Relaxed structures from a DFT study of H on O's site in a stack of amorphous SiO2 between Ru(0001) electrodes with 1.1 more O per nm²

They can include metastable forms and reference structures, such as a clean host or a free molecule. Learned potentials proposed many of the starting structures, and made any amorphous part.

A periodic cell (HO73Ru75Si36), relaxed in r2SCAN:
185
Lattice="9.7515 0 0 0.3751 9.7442 0 0.5397 -0.2174 29.5115" pbc="T T T"
Ru 9.432 0.628 0.128
Ru 2.263 1.315 0.063
Ru 4.904 1.995 0.053
Ru 7.541 2.641 0.101
Ru 0.373 3.285 0.068
Ru 3.06 3.952 0.08
Ru 5.69 4.577 0.114
Ru 8.314 5.19 0.062
Ru 1.219 5.879 0.112
Ru 3.761 6.466 0.092
Ru 6.44 7.136 0.127
Ru 9.072 7.822 0.133
Ru 4.564 9.053 0.121
Ru 7.187 9.737 0.133
Ru 1.928 8.489 0.16
Ru 3.794 0.895 2.128
Ru 6.421 1.55 2.125
Ru 1.924 2.842 2.105
Ru 4.545 3.48 2.122
Ru 1.171 0.257 2.172
Ru 9.057 2.19 2.165
Ru 7.179 4.142 2.151
Ru 9.797 4.778 2.156
Ru 2.681 5.43 2.184
Ru 5.306 6.086 2.154
Ru 7.92 6.73 2.16
Ru 0.764 7.366 2.2
Ru 3.444 8.023 2.188
Ru 6.066 8.682 2.176
Ru 8.687 9.335 2.174
Ru 6.806 0.043 4.313
Ru 9.433 0.695 4.311
Ru 2.317 1.347 4.294
Ru 4.939 1.982 4.291
Ru 7.553 2.627 4.316
Ru 0.438 3.282 4.319
Ru 3.059 3.923 4.303
Ru 5.681 4.58 4.306
Ru 8.314 5.23 4.328
Ru 1.181 5.867 4.305
Ru 3.816 6.526 4.315
Ru 6.431 7.171 4.321
Ru 9.061 7.828 4.325
Ru 1.933 8.477 4.305
Ru 4.564 9.136 4.301
Ru 1.188 0.253 6.439
Ru 0.827 7.388 6.442
Ru 3.436 8.061 6.448
Ru 8.691 9.358 6.443
Ru 3.81 0.91 6.459
Ru 6.426 1.553 6.482
Ru 9.059 2.216 6.468
Ru 1.939 2.853 6.452
Ru 4.557 3.501 6.468
Ru 7.176 4.152 6.454
Ru 9.803 4.803 6.464
Ru 2.679 5.449 6.469
Ru 5.31 6.088 6.471
Ru 7.937 6.732 6.451
Ru 6.054 8.706 6.456
Ru 6.837 0.044 8.525
Ru 9.457 0.726 8.491
Ru 2.319 1.353 8.511
Ru 4.918 2.011 8.514
Ru 7.573 2.636 8.533
Ru 0.439 3.285 8.531
Ru 3.061 3.948 8.518
Ru 5.649 4.59 8.523
Ru 1.219 5.908 8.52
Ru 3.796 6.543 8.505
Ru 6.47 7.223 8.526
Ru 9.048 7.871 8.489
Ru 1.949 8.498 8.501
Ru 4.515 9.143 8.51
Ru 8.282 5.256 8.711
H 8.688 3.797 9.678
O 7.806 8.088 10.165
Si 8.094 6.564 10.82
O 9.524 6.596 11.678
O 6.859 6.451 11.929
O 5.525 8.722 12.493
O 2.713 0.365 12.736
O 4.335 6.311 12.856
Si 5.746 7.13 12.882
O 1.841 5.452 13.004
Si 0.693 6.629 13.006
O 1.495 8.028 13.203
Si 4.217 0.004 13.342
Si 3.311 5.399 13.735
O 4.958 1.374 13.819
O 4.027 3.939 13.904
Si 2.379 9.157 13.909
O 9.412 6.579 14.258
O 6.265 7.089 14.41
O 3.885 8.794 14.515
O 0.413 2.548 14.632
O 7.965 4.268 14.643
Si 4.377 2.597 14.758
O 1.188 0.17 15.086
O 2.974 5.982 15.22
O 2.987 2.058 15.345
Si 8.691 5.633 15.319
Si 9.046 3.354 15.464
Si 1.455 1.701 15.564
O 5.382 2.86 16.012
Si 6.299 7.101 16.015
O 9.775 4.701 16.111
O 7.728 6.408 16.346
O 6.309 8.61 16.585
O 8.504 2.379 16.665
O 5.082 6.269 16.7
Si 3.449 6.399 16.695
O 1.193 2.102 17.126
O 3.058 7.931 17.082
Si 5.654 2.585 17.599
O 6.325 1.125 17.85
Si 9.559 2.428 17.941
O 2.718 5.525 17.87
Si 6.208 9.35 18.02
O 6.623 3.667 18.293
O 4.232 2.688 18.369
O 4.682 9.463 18.523
O 9.229 3.865 18.645
Si 3.4 8.509 18.562
O 7.016 8.497 19.118
O 2.165 9.371 19.082
O 9.605 1.367 19.166
Si 7.764 4.284 19.244
O 7.43 5.86 19.31
Si 2.821 5.864 19.479
O 3.737 7.221 19.519
Si 3.657 2.948 19.849
Si 1.217 0.874 19.922
O 2.28 2.103 20.022
Si 7.539 7.296 20.042
O 3.407 4.523 20.132
O 9.099 7.564 20.299
O 1.539 6.269 20.37
O 7.782 3.681 20.756
O 4.789 2.579 20.965
Si 10.073 6.761 21.304
O 0.857 0.313 21.377
O 6.774 7.226 21.479
O 9.396 5.429 21.936
Si 8.528 4.077 22.132
O 3.546 1.036 22.534
Si 4.64 2.23 22.529
O 10.308 7.8 22.529
O 9.458 2.875 22.715
Si 1.284 9.239 22.762
Si 6.69 7.84 22.972
O 7.743 9.099 23.082
O 5.946 1.585 23.227
O 7.368 4.318 23.224
O 5.225 8.487 23.194
O 2.7 8.676 23.29
O 4.157 3.521 23.398
Si 4.035 9.506 23.526
O 0.51 0.621 23.882
Si 6.928 0.593 24.049
Si 9.52 2.05 24.123
O 6.93 6.708 24.112
O 8.052 1.585 24.613
Si 7.097 5.156 24.573
Si 4.233 4.114 24.909
O 3.777 0.442 24.992
O 5.76 4.529 25.249
O 3.344 5.427 25.162
O 10.102 3.031 25.291
O 6.672 9.531 25.298
O 8.295 4.962 25.635
O 3.619 2.965 25.913
O 0.998 5.499 26.228
Si 3.803 1.418 26.273
Si 9.647 4.298 26.256
Si 2.517 6.027 26.431
O 2.715 7.661 26.397
Si 5.954 -0.168 26.866
O 5.258 1.331 27.059
O 2.712 0.64 27.231
O 5.041 8.603 27.313
Si 3.324 8.696 27.53
O 7.662 9.279 27.663
O 9.428 3.796 27.795
O 3.065 5.472 27.879

A periodic cell (HO73Ru75Si36), relaxed in r2SCAN:
185
Lattice="9.7515 0 0 0.3751 9.7442 0 0.5397 -0.2174 29.5115" pbc="T T T"
Ru 6.798 0.007 0.135
Ru 9.416 0.643 0.127
Ru 2.25 1.328 0.063
Ru 4.889 2.009 0.054
Ru 7.527 2.657 0.099
Ru 0.358 3.298 0.069
Ru 3.046 3.966 0.08
Ru 5.674 4.59 0.112
Ru 8.3 5.205 0.061
Ru 1.203 5.892 0.112
Ru 3.749 6.48 0.094
Ru 6.424 7.151 0.129
Ru 9.057 7.837 0.134
Ru 4.549 9.068 0.122
Ru 1.912 8.503 0.159
Ru 3.778 0.909 2.129
Ru 6.406 1.565 2.125
Ru 1.911 2.856 2.105
Ru 4.53 3.495 2.124
Ru 1.155 0.272 2.172
Ru 9.041 2.203 2.164
Ru 7.162 4.156 2.153
Ru 9.782 4.795 2.156
Ru 2.664 5.444 2.185
Ru 5.291 6.101 2.156
Ru 7.905 6.745 2.16
Ru 0.749 7.38 2.201
Ru 3.428 8.037 2.187
Ru 6.05 8.697 2.177
Ru 8.671 9.349 2.175
Ru 6.789 0.057 4.314
Ru 9.418 0.71 4.308
Ru 2.302 1.362 4.297
Ru 4.921 1.996 4.291
Ru 7.539 2.642 4.315
Ru 0.421 3.298 4.314
Ru 3.045 3.937 4.305
Ru 5.664 4.594 4.307
Ru 8.297 5.244 4.328
Ru 1.164 5.88 4.306
Ru 3.801 6.539 4.316
Ru 6.414 7.187 4.324
Ru 9.043 7.842 4.328
Ru 1.919 8.494 4.306
Ru 4.547 9.149 4.303
Ru 1.172 0.267 6.44
Ru 7.161 4.162 6.445
Ru 0.814 7.403 6.442
Ru 8.675 9.376 6.44
Ru 3.794 0.926 6.46
Ru 6.413 1.568 6.48
Ru 9.045 2.23 6.459
Ru 1.914 2.871 6.457
Ru 4.541 3.514 6.468
Ru 9.782 4.82 6.46
Ru 2.662 5.464 6.47
Ru 5.29 6.106 6.474
Ru 7.922 6.743 6.451
Ru 3.416 8.075 6.452
Ru 6.037 8.72 6.458
Ru 6.827 0.068 8.526
Ru 9.433 0.76 8.489
Ru 2.302 1.37 8.513
Ru 4.896 2.014 8.511
Ru 7.564 2.634 8.542
Ru 0.418 3.304 8.518
Ru 3.047 3.961 8.515
Ru 5.62 4.596 8.538
Ru 1.188 5.912 8.52
Ru 3.784 6.555 8.509
Ru 6.439 7.243 8.523
Ru 9.028 7.886 8.482
Ru 1.934 8.511 8.504
Ru 4.499 9.156 8.511
Ru 8.28 5.285 8.722
H 7.291 4.158 9.666
O 7.82 8.11 10.171
Si 8.135 6.592 10.822
O 9.561 6.622 11.681
O 6.894 6.451 11.922
O 5.556 8.716 12.498
O 2.741 0.354 12.747
O 4.363 6.304 12.845
Si 5.776 7.121 12.877
O 1.869 5.445 12.995
Si 0.724 6.625 13.012
O 1.528 8.018 13.228
Si 4.248 -0.005 13.347
Si 3.34 5.391 13.725
O 4.986 1.368 13.822
O 4.058 3.933 13.893
Si 2.414 9.149 13.926
O 9.435 6.558 14.256
O 6.289 7.066 14.407
O 3.922 8.787 14.525
O 0.427 2.526 14.629
O 7.981 4.25 14.638
Si 4.401 2.593 14.754
O 1.223 0.159 15.104
O 3 5.971 15.211
O 3.006 2.064 15.338
Si 8.709 5.614 15.316
Si 9.06 3.334 15.46
Si 1.478 1.696 15.567
O 5.4 2.856 16.011
Si 6.319 7.083 16.012
O 9.792 4.68 16.106
O 7.747 6.388 16.344
O 6.332 8.592 16.582
O 8.52 2.362 16.664
O 5.1 6.256 16.7
Si 3.467 6.385 16.69
O 1.213 2.103 17.127
O 3.073 7.917 17.077
Si 5.669 2.571 17.597
O 6.339 1.111 17.841
Si 9.575 2.419 17.939
O 2.732 5.513 17.863
Si 6.225 9.335 18.014
O 6.637 3.653 18.293
O 4.247 2.67 18.367
O 4.697 9.448 18.515
O 9.242 3.854 18.645
Si 3.415 8.494 18.558
O 7.03 8.488 19.118
O 2.181 9.355 19.082
O 9.621 1.353 19.16
Si 7.776 4.272 19.245
O 7.437 5.848 19.309
Si 2.833 5.851 19.473
O 3.753 7.205 19.513
Si 3.67 2.933 19.846
Si 1.23 0.859 19.92
O 2.294 2.087 20.021
Si 7.55 7.283 20.041
O 3.418 4.509 20.125
O 9.112 7.548 20.294
O 1.554 6.258 20.369
O 7.794 3.669 20.756
O 4.801 2.568 20.964
Si 10.085 6.747 21.302
O 0.86 0.301 21.374
O 6.786 7.216 21.479
O 9.409 5.415 21.933
Si 8.536 4.066 22.133
O 3.552 1.03 22.532
Si 4.646 2.224 22.529
O 10.312 7.789 22.528
O 9.463 2.865 22.721
Si 1.288 9.229 22.76
Si 6.695 7.833 22.971
O 7.748 9.092 23.087
O 5.95 1.579 23.231
O 7.373 4.312 23.22
O 5.23 8.481 23.189
O 2.706 8.667 23.283
O 4.16 3.517 23.393
Si 4.039 9.499 23.522
O 0.515 0.61 23.882
Si 6.93 0.585 24.054
Si 9.524 2.038 24.128
O 6.93 6.701 24.112
O 8.057 1.573 24.618
Si 7.099 5.147 24.57
Si 4.234 4.11 24.905
O 3.776 0.435 24.989
O 5.763 4.52 25.245
O 3.347 5.426 25.163
O 10.104 3.019 25.298
O 6.669 9.525 25.301
O 8.298 4.955 25.631
O 3.614 2.962 25.904
O 1 5.49 26.229
Si 3.796 1.415 26.267
Si 9.648 4.291 26.257
Si 2.517 6.023 26.431
O 2.71 7.658 26.397
Si 5.946 -0.167 26.868
O 5.249 1.332 27.056
O 2.702 0.641 27.224
O 5.032 8.605 27.316
Si 3.314 8.699 27.529
O 7.654 9.284 27.667
O 9.419 3.797 27.798
O 3.062 5.474 27.883

A periodic cell (HO73Ru75Si36), relaxed in r2SCAN:
185
Lattice="9.7515 0 0 0.3751 9.7442 0 0.5397 -0.2174 29.5115" pbc="T T T"
Ru 9.447 0.63 0.126
Ru 2.28 1.315 0.063
Ru 4.92 1.997 0.051
Ru 7.558 2.643 0.098
Ru 0.389 3.287 0.067
Ru 3.078 3.952 0.082
Ru 5.706 4.576 0.111
Ru 8.332 5.192 0.061
Ru 1.236 5.879 0.109
Ru 3.777 6.467 0.092
Ru 6.459 7.139 0.126
Ru 9.088 7.823 0.132
Ru 4.58 9.054 0.12
Ru 7.203 9.737 0.129
Ru 1.943 8.489 0.162
Ru 3.812 0.895 2.126
Ru 6.437 1.55 2.122
Ru 1.941 2.842 2.105
Ru 4.563 3.481 2.122
Ru 7.195 4.145 2.147
Ru 1.187 0.258 2.172
Ru 9.076 2.19 2.163
Ru 9.816 4.781 2.157
Ru 2.695 5.432 2.184
Ru 5.324 6.087 2.154
Ru 7.935 6.732 2.159
Ru 0.781 7.365 2.201
Ru 3.461 8.025 2.186
Ru 6.082 8.683 2.174
Ru 8.704 9.337 2.171
Ru 6.823 0.043 4.312
Ru 9.449 0.695 4.308
Ru 2.336 1.348 4.296
Ru 4.955 1.981 4.29
Ru 7.57 2.63 4.306
Ru 0.454 3.282 4.316
Ru 3.08 3.923 4.303
Ru 5.701 4.579 4.303
Ru 8.333 5.23 4.325
Ru 1.2 5.869 4.306
Ru 3.833 6.526 4.315
Ru 6.451 7.174 4.325
Ru 9.078 7.831 4.325
Ru 1.949 8.476 4.305
Ru 4.581 9.137 4.3
Ru 1.205 0.254 6.439
Ru 1.956 2.855 6.449
Ru 7.196 4.157 6.448
Ru 0.844 7.394 6.442
Ru 3.453 8.06 6.447
Ru 8.709 9.359 6.442
Ru 3.829 0.907 6.455
Ru 6.451 1.562 6.484
Ru 9.073 2.213 6.456
Ru 4.577 3.502 6.47
Ru 9.823 4.799 6.453
Ru 2.699 5.451 6.466
Ru 5.324 6.089 6.468
Ru 7.958 6.726 6.454
Ru 6.07 8.709 6.455
Ru 6.853 0.055 8.524
Ru 9.476 0.737 8.49
Ru 2.335 1.365 8.505
Ru 4.941 2.002 8.511
Ru 7.591 2.647 8.518
Ru 0.46 3.265 8.535
Ru 3.089 3.944 8.515
Ru 5.684 4.59 8.524
Ru 1.252 5.908 8.531
Ru 3.812 6.543 8.502
Ru 6.493 7.227 8.519
Ru 9.063 7.884 8.487
Ru 1.965 8.497 8.503
Ru 4.533 9.142 8.508
Ru 8.287 5.254 8.722
H 9.718 4.733 9.626
O 7.796 8.071 10.158
Si 8.058 6.552 10.836
O 9.487 6.599 11.694
O 6.823 6.453 11.939
O 5.495 8.726 12.493
O 2.684 0.372 12.742
O 4.304 6.312 12.865
Si 5.712 7.135 12.89
O 1.811 5.456 13.009
Si 0.664 6.634 13.014
O 1.468 8.033 13.204
Si 4.19 0.009 13.344
Si 3.279 5.401 13.743
O 4.936 1.378 13.817
O 3.992 3.939 13.914
Si 2.354 9.159 13.913
O 9.391 6.586 14.272
O 6.236 7.098 14.416
O 3.86 8.795 14.515
O 0.406 2.549 14.639
O 7.955 4.264 14.642
Si 4.356 2.598 14.763
O 1.165 0.167 15.095
O 2.942 5.988 15.226
Si 8.672 5.63 15.325
O 2.975 2.045 15.36
Si 9.035 3.352 15.469
Si 1.44 1.697 15.575
O 5.367 2.864 16.011
Si 6.274 7.095 16.021
O 9.758 4.701 16.117
O 7.702 6.398 16.349
O 6.287 8.598 16.603
O 8.491 2.377 16.669
O 5.059 6.255 16.699
Si 3.427 6.401 16.699
O 1.178 2.101 17.136
O 3.057 7.938 17.087
Si 5.641 2.585 17.599
O 6.313 1.125 17.843
Si 9.543 2.426 17.948
O 2.693 5.533 17.876
Si 6.199 9.35 18.031
O 6.607 3.668 18.298
O 4.219 2.681 18.369
O 4.677 9.463 18.548
O 9.213 3.865 18.649
Si 3.392 8.512 18.569
O 7.021 8.511 19.13
O 2.154 9.378 19.076
O 9.591 1.368 19.176
Si 7.749 4.288 19.247
O 7.418 5.867 19.305
Si 2.808 5.865 19.485
O 3.723 7.222 19.526
Si 3.648 2.947 19.85
Si 1.208 0.875 19.926
O 2.268 2.108 20.026
Si 7.535 7.298 20.046
O 3.405 4.524 20.128
O 9.096 7.559 20.306
O 1.533 6.261 20.388
O 7.767 3.693 20.761
O 4.78 2.578 20.965
Si 10.065 6.759 21.316
O 0.858 0.305 21.38
O 6.769 7.222 21.482
O 9.385 5.431 21.951
Si 8.518 4.077 22.137
O 3.545 1.029 22.533
Si 4.636 2.227 22.529
O 10.302 7.8 22.539
O 9.451 2.872 22.711
Si 1.282 9.238 22.768
Si 6.687 7.838 22.975
O 7.74 9.099 23.081
O 5.946 1.583 23.221
O 7.364 4.311 23.237
O 5.221 8.481 23.201
O 2.696 8.675 23.302
O 4.154 3.514 23.402
Si 4.033 9.503 23.53
O 0.508 0.624 23.884
Si 6.926 0.593 24.047
Si 9.515 2.052 24.121
O 6.935 6.708 24.115
O 8.05 1.585 24.614
Si 7.094 5.156 24.581
Si 4.229 4.114 24.911
O 3.778 0.448 24.992
O 3.334 5.426 25.156
O 10.099 3.037 25.287
O 5.753 4.537 25.253
O 6.672 9.53 25.296
O 8.288 4.961 25.649
O 3.619 2.968 25.919
O 0.995 5.505 26.231
Si 3.807 1.42 26.275
Si 9.647 4.301 26.258
Si 2.517 6.03 26.429
O 2.719 7.664 26.395
Si 5.96 -0.166 26.865
O 5.263 1.333 27.058
O 2.719 0.64 27.234
O 5.048 8.603 27.313
Si 3.331 8.696 27.53
O 7.67 9.283 27.659
O 9.438 3.794 27.797
O 3.071 5.477 27.875

A periodic cell (HO73Ru75Si36), relaxed in r2SCAN:
185
Lattice="9.7515 0 0 0.3751 9.7442 0 0.5397 -0.2174 29.5115" pbc="T T T"
Ru 6.806 0.003 0.135
Ru 9.425 0.639 0.131
Ru 2.257 1.324 0.067
Ru 4.897 2.007 0.057
Ru 7.533 2.653 0.103
Ru 0.367 3.295 0.072
Ru 3.052 3.962 0.084
Ru 5.681 4.583 0.116
Ru 8.308 5.198 0.069
Ru 1.213 5.888 0.114
Ru 3.756 6.477 0.096
Ru 6.434 7.148 0.131
Ru 9.064 7.833 0.135
Ru 4.557 9.063 0.125
Ru 1.92 8.499 0.164
Ru 3.788 0.906 2.132
Ru 6.414 1.56 2.127
Ru 1.918 2.853 2.11
Ru 4.537 3.489 2.126
Ru 1.164 0.268 2.176
Ru 9.05 2.2 2.171
Ru 7.171 4.153 2.154
Ru 9.79 4.789 2.161
Ru 2.673 5.44 2.188
Ru 5.298 6.097 2.162
Ru 7.913 6.741 2.161
Ru 0.758 7.375 2.208
Ru 3.437 8.034 2.191
Ru 6.057 8.694 2.178
Ru 8.68 9.348 2.175
Ru 6.798 0.053 4.317
Ru 9.424 0.706 4.312
Ru 2.311 1.358 4.302
Ru 4.931 1.991 4.298
Ru 7.547 2.641 4.316
Ru 0.428 3.294 4.319
Ru 3.052 3.931 4.311
Ru 5.672 4.587 4.306
Ru 8.307 5.238 4.335
Ru 1.173 5.873 4.306
Ru 3.808 6.534 4.319
Ru 6.417 7.183 4.317
Ru 9.056 7.843 4.32
Ru 1.924 8.486 4.309
Ru 4.555 9.148 4.305
Ru 1.179 0.26 6.442
Ru 7.926 6.761 6.42
Ru 0.816 7.395 6.443
Ru 8.686 9.366 6.445
Ru 3.801 0.918 6.46
Ru 6.425 1.566 6.495
Ru 9.052 2.225 6.466
Ru 1.922 2.863 6.468
Ru 4.555 3.511 6.473
Ru 7.17 4.168 6.459
Ru 9.786 4.819 6.477
Ru 2.669 5.458 6.474
Ru 5.305 6.096 6.471
Ru 3.425 8.069 6.45
Ru 6.043 8.714 6.456
Ru 6.826 0.058 8.524
Ru 9.441 0.737 8.494
Ru 2.308 1.359 8.518
Ru 4.914 2.015 8.517
Ru 7.558 2.636 8.526
Ru 0.443 3.293 8.522
Ru 3.05 3.95 8.52
Ru 5.649 4.594 8.528
Ru 1.208 5.905 8.525
Ru 3.785 6.549 8.508
Ru 6.466 7.225 8.523
Ru 9.038 7.871 8.486
Ru 1.945 8.504 8.507
Ru 4.511 9.144 8.511
Ru 8.271 5.226 8.789
O 7.812 8.044 10.174
H 8.265 4.67 10.334
Si 8.111 6.542 10.847
O 9.54 6.585 11.688
O 6.872 6.419 11.94
O 5.543 8.706 12.493
O 2.73 0.352 12.734
O 4.348 6.297 12.858
Si 5.759 7.114 12.885
O 1.854 5.44 13.005
Si 0.711 6.62 13.014
O 1.512 8.018 13.203
Si 4.234 -0.01 13.34
Si 3.324 5.386 13.736
O 4.972 1.361 13.819
O 4.037 3.926 13.903
Si 2.395 9.148 13.908
O 9.429 6.572 14.265
O 6.278 7.078 14.413
O 3.9 8.782 14.514
O 0.42 2.536 14.63
O 7.978 4.261 14.639
Si 4.387 2.584 14.757
O 1.2 0.159 15.083
O 2.985 5.971 15.22
O 2.996 2.045 15.343
Si 8.703 5.624 15.322
Si 9.055 3.343 15.463
Si 1.463 1.69 15.563
O 5.389 2.851 16.012
Si 6.309 7.09 16.019
O 9.786 4.689 16.111
O 7.739 6.397 16.348
O 6.318 8.598 16.59
O 8.509 2.371 16.663
O 5.091 6.257 16.701
Si 3.458 6.392 16.696
O 1.198 2.093 17.124
O 3.071 7.926 17.079
Si 5.661 2.577 17.6
O 6.333 1.118 17.848
Si 9.564 2.42 17.94
O 2.722 5.521 17.87
Si 6.216 9.344 18.022
O 6.628 3.662 18.294
O 4.239 2.679 18.369
O 4.69 9.458 18.525
O 9.233 3.857 18.643
Si 3.408 8.504 18.561
O 7.025 8.496 19.123
O 2.171 9.365 19.078
O 9.61 1.359 19.165
Si 7.769 4.28 19.245
O 7.435 5.857 19.309
Si 2.824 5.86 19.479
O 3.743 7.215 19.518
Si 3.661 2.942 19.849
Si 1.223 0.867 19.922
O 2.284 2.098 20.019
Si 7.545 7.291 20.045
O 3.411 4.518 20.129
O 9.105 7.559 20.3
O 1.545 6.265 20.374
O 7.787 3.679 20.757
O 4.791 2.576 20.968
Si 10.077 6.757 21.307
O 0.865 0.305 21.377
O 6.779 7.222 21.482
O 9.4 5.426 21.939
Si 8.53 4.075 22.135
O 3.547 1.032 22.533
Si 4.639 2.229 22.532
O 10.31 7.797 22.532
O 9.458 2.873 22.72
Si 1.286 9.237 22.765
Si 6.691 7.84 22.975
O 7.743 9.1 23.086
O 5.946 1.586 23.231
O 7.369 4.317 23.226
O 5.225 8.484 23.197
O 2.7 8.674 23.299
O 4.152 3.518 23.4
Si 4.036 9.505 23.529
O 0.508 0.62 23.882
Si 6.926 0.593 24.054
Si 9.518 2.049 24.128
O 6.934 6.708 24.115
O 8.052 1.583 24.618
Si 7.096 5.155 24.575
Si 4.229 4.116 24.91
O 3.776 0.447 24.992
O 5.756 4.532 25.246
O 3.34 5.43 25.164
O 10.101 3.029 25.296
O 6.668 9.531 25.301
O 8.291 4.958 25.64
O 3.613 2.969 25.915
O 0.996 5.499 26.233
Si 3.798 1.422 26.274
Si 9.645 4.298 26.261
Si 2.514 6.03 26.434
O 2.711 7.664 26.401
Si 5.949 -0.162 26.87
O 5.252 1.337 27.06
O 2.706 0.644 27.23
O 5.036 8.609 27.318
Si 3.317 8.702 27.534
O 7.658 9.288 27.666
O 9.424 3.8 27.801
O 3.063 5.478 27.883
